Relaxed surfaces of Zr5Sb3C (P63/mcm)

Miller indices refer to the conventional cell with roughly a = 8.3 Å, c = 5.7 Å. A slab's termination, or an adsorbate's site, needn't be the most stable one. Unless it was free, the lattice is the bulk crystal's, which may come from another functional.

A (10-10) slab (2 C, 6 Sb and 10 Zr atoms), relaxed in r2SCAN:
18
Lattice="5.8706 0 0 0 8.4059 0 0 0 20.8851" pbc="T T F"
Sb 1.468 2.489 7.394
Sb 4.403 5.917 7.394
Zr 0 0 8.07
Zr 2.935 0 8.07
Zr 4.403 3.312 8.856
Zr 1.468 5.094 8.856
Sb 4.403 0.827 10.443
Zr 1.468 2.335 10.443
C 0 4.203 10.443
C 2.935 4.203 10.443
Zr 4.403 6.071 10.443
Sb 1.468 7.579 10.443
Zr 4.403 3.312 12.029
Zr 1.468 5.094 12.029
Zr 0 0 12.815
Zr 2.935 0 12.815
Sb 1.468 2.489 13.491
Sb 4.403 5.917 13.491

A (10-10) slab with H added as an adsorbate (2 C, 1 H, 6 Sb and 10 Zr atoms), relaxed in r2SCAN with the first 12 atoms held:
19
Lattice="5.8706 0 0 0 8.4059 0 0 0 20.8851" pbc="T T F"
Sb 1.468 2.489 6.144
Sb 4.403 5.917 6.144
Zr 0 0 6.82
Zr 2.935 0 6.82
Zr 4.403 3.312 7.606
Zr 1.468 5.094 7.606
Sb 4.403 0.827 9.193
Zr 1.468 2.335 9.193
C 0 4.203 9.193
C 2.935 4.203 9.193
Zr 4.403 6.071 9.193
Sb 1.468 7.579 9.193
Zr 4.403 3.3 10.788
Zr 1.468 5.08 10.765
Zr 0.045 8.398 11.613
Zr 2.89 8.398 11.613
Sb 1.468 2.526 12.215
Sb 4.403 5.884 12.216
H 1.468 7.691 12.835

A (10-10) slab with N added as an adsorbate (2 C, 1 N, 6 Sb and 10 Zr atoms), relaxed in r2SCAN with the first 12 atoms held:
19
Lattice="5.8706 0 0 0 8.4059 0 0 0 20.8851" pbc="T T F"
Sb 1.468 2.489 6.144
Sb 4.403 5.917 6.144
Zr 0 0 6.82
Zr 2.935 0 6.82
Zr 4.403 3.312 7.606
Zr 1.468 5.094 7.606
Sb 4.403 0.827 9.193
Zr 1.468 2.335 9.193
C 0 4.203 9.193
C 2.935 4.203 9.193
Zr 4.403 6.071 9.193
Sb 1.468 7.579 9.193
Zr 4.403 3.342 10.734
Zr 1.469 5.202 10.949
Zr 0.042 8.213 11.641
Zr 2.892 8.213 11.642
Sb 1.468 2.369 12.186
N 1.468 6.857 12.243
Sb 4.404 5.694 12.272
